Relaxed point defects in SrSiO3 (P-1)

Each is one defect in a periodic cell, named by the atoms that it adds and removes. Nearby atoms may have rearranged, and its site needn't be the most stable one. Unless it was free, the lattice is the bulk crystal's, which may come from another functional.

One interstitial Cu atom (CuO36Si12Sr12, net moment 1 μB), relaxed in r2SCAN with the lattice free:
61
Lattice="5.2311 -6.7567 -0.0047 0.6535 3.5364 -9.1356 19.2028 -6.7359 -0.0227" pbc="T T T"
Sr 17.736 -4.884 -9.051
Sr 14.998 -1.513 -9.112
Si 23.664 -8.313 -8.953
Si 11.439 -1.572 -8.946
O 13.197 -5.728 -8.63
O 20.16 -5.686 -8.579
O 8.389 -4.054 -8.426
O 15.333 -4.026 -8.396
O 5.123 -2.702 -7.862
O 12.067 -2.726 -7.893
O 3.586 -0.596 -7.878
O 10.523 -0.642 -7.879
O 10.499 -5.5 -6.823
O 7.38 -1.733 -6.783
O 19.464 -8.442 -6.736
O 17.413 -5.629 -6.692
Si 16.328 -6.789 -6.45
Si 5.938 -2.376 -6.454
Si 4.188 0.108 -6.514
Si 12.819 -2.4 -6.441
Sr 12.749 -6.141 -6.042
Sr 19.811 -6.097 -6.024
Sr 15.596 -3.73 -5.979
Sr 8.887 -3.575 -6.001
O 17.008 -8.104 -5.684
O 5.028 -1.142 -5.74
O 13.038 -3.725 -5.567
O 3.077 0.753 -5.554
O 15.167 -6.22 -5.494
O 6.074 -3.653 -5.505
Cu 3.536 -2.051 -4.47
O 9.945 -3.695 -3.654
O 22.078 -10.56 -3.622
O 18.988 -6.33 -3.597
O 12.011 -6.232 -3.576
O 8.066 -1.843 -3.453
O 19.981 -8.863 -3.37
Sr 16.268 -6.376 -3.157
Sr 9.412 -6.181 -3.182
Sr 12.367 -3.824 -3.078
Sr 5.387 -3.964 -3.023
Si 12.231 -7.56 -2.708
Si 19.136 -7.619 -2.659
Si 8.794 -3.129 -2.688
Si 20.898 -10.03 -2.633
O 14.68 -4.518 -2.373
O 7.733 -4.31 -2.407
O 5.588 -1.541 -2.442
O 17.683 -8.232 -2.313
O 14.601 -9.26 -1.272
O 19.967 -7.265 -1.262
O 21.494 -9.374 -1.247
O 12.96 -7.241 -1.24
O 9.764 -5.889 -0.76
O 16.739 -5.887 -0.724
O 4.963 -4.266 -0.516
O 11.936 -4.235 -0.499
Si 13.662 -8.364 -0.2
Si 1.443 -1.639 -0.166
Sr 10.139 -8.414 -0.038
Sr 7.391 -5.058 -0.038
